Relaxed structures: Im-3m Na(100) on Pa-3 PdAs2(100)

2 cells of Na(100) on 1 of PdAs2(100), with [011] along [010]; the film is strained by +1.6% and +1.6% in the plane and −1.5% along its normal. The learned potential PET-MAD placed the film on the substrate, for up to three pairs of terminations. DFT then relaxed up to 6 Å on each side of the interface, with the rest of the substrate held and the rest of the film rigid, and the same atoms of each slab alone.

The interface (16 As, 12 Na and 8 Pd atoms), relaxed in r2SCAN+rVV10:
36
Lattice="6.01 0 0 0 6.01 0 0 0 34.56" pbc="T T F"
As 5.234 0.868 6.666
As 3.777 3.872 6.664
Pd 3.049 0.061 7.418
Pd 5.965 3.07 7.417
As 2.318 2.389 7.892
As 0.685 5.396 7.891
As 5.302 2.295 9.648
As 3.713 5.301 9.651
Pd 2.995 2.997 10.32
Pd 0.011 6.003 10.322
As 2.297 0.705 11.004
As 0.71 3.709 11.002
As 5.33 0.701 12.631
As 3.686 3.705 12.63
Pd 3.011 0.005 13.297
Pd 6.005 3.01 13.297
As 2.294 2.301 13.982
As 0.713 5.306 13.983
As 5.319 2.414 15.68
As 3.698 5.419 15.68
Pd 0.025 0.096 16.288
Pd 2.981 3.1 16.288
As 2.273 0.858 17.056
As 0.734 3.863 17.056
Na 4.934 1.813 18.423
Na 4.082 4.817 18.424
Na 2.12 2.453 19.544
Na 0.885 5.458 19.544
Na 5.696 2.722 21.893
Na 3.319 5.728 21.894
Na 3.005 2.739 24.105
Na 0 5.744 24.105
Na 5.998 2.724 26.154
Na 2.993 5.729 26.154
Na 2.993 2.728 28.211
Na 5.998 5.733 28.211

The slab of Pa-3 PdAs2(100) alone (16 As and 8 Pd atoms), relaxed in r2SCAN+rVV10:
24
Lattice="6.01 0 0 0 6.01 0 0 0 24" pbc="T T F"
As 5.234 0.868 6.847
As 3.777 3.872 6.845
Pd 3.049 0.061 7.6
Pd 5.965 3.07 7.598
As 2.318 2.389 8.073
As 0.685 5.396 8.073
As 5.302 2.295 9.829
As 3.713 5.301 9.833
Pd 2.995 2.997 10.501
Pd 0.011 6.003 10.503
As 2.297 0.705 11.185
As 0.71 3.709 11.183
As 5.318 0.673 12.829
As 3.699 3.678 12.827
Pd 5.99 2.982 13.494
Pd 3.026 5.987 13.495
As 2.298 2.252 14.187
As 0.709 5.256 14.187
As 5.342 2.521 15.886
As 3.676 5.526 15.886
Pd 0.023 0.206 16.331
Pd 2.984 3.21 16.331
As 2.232 1.031 17.108
As 0.775 4.036 17.109

The strained slab of Im-3m Na(100) alone (12 Na atoms), relaxed in r2SCAN+rVV10:
12
Lattice="6.01 0 0 0 6.01 0 0 0 24" pbc="T T F"
Na 0 2.769 6.662
Na 3.005 5.775 6.662
Na 3.004 2.77 8.792
Na 6.009 5.775 8.792
Na 6.009 2.769 10.886
Na 3.004 5.774 10.886
Na 3.004 2.769 13.028
Na 6.009 5.774 13.028
Na 5.997 2.754 15.077
Na 2.992 5.759 15.077
Na 2.993 2.758 17.134
Na 5.998 5.763 17.134
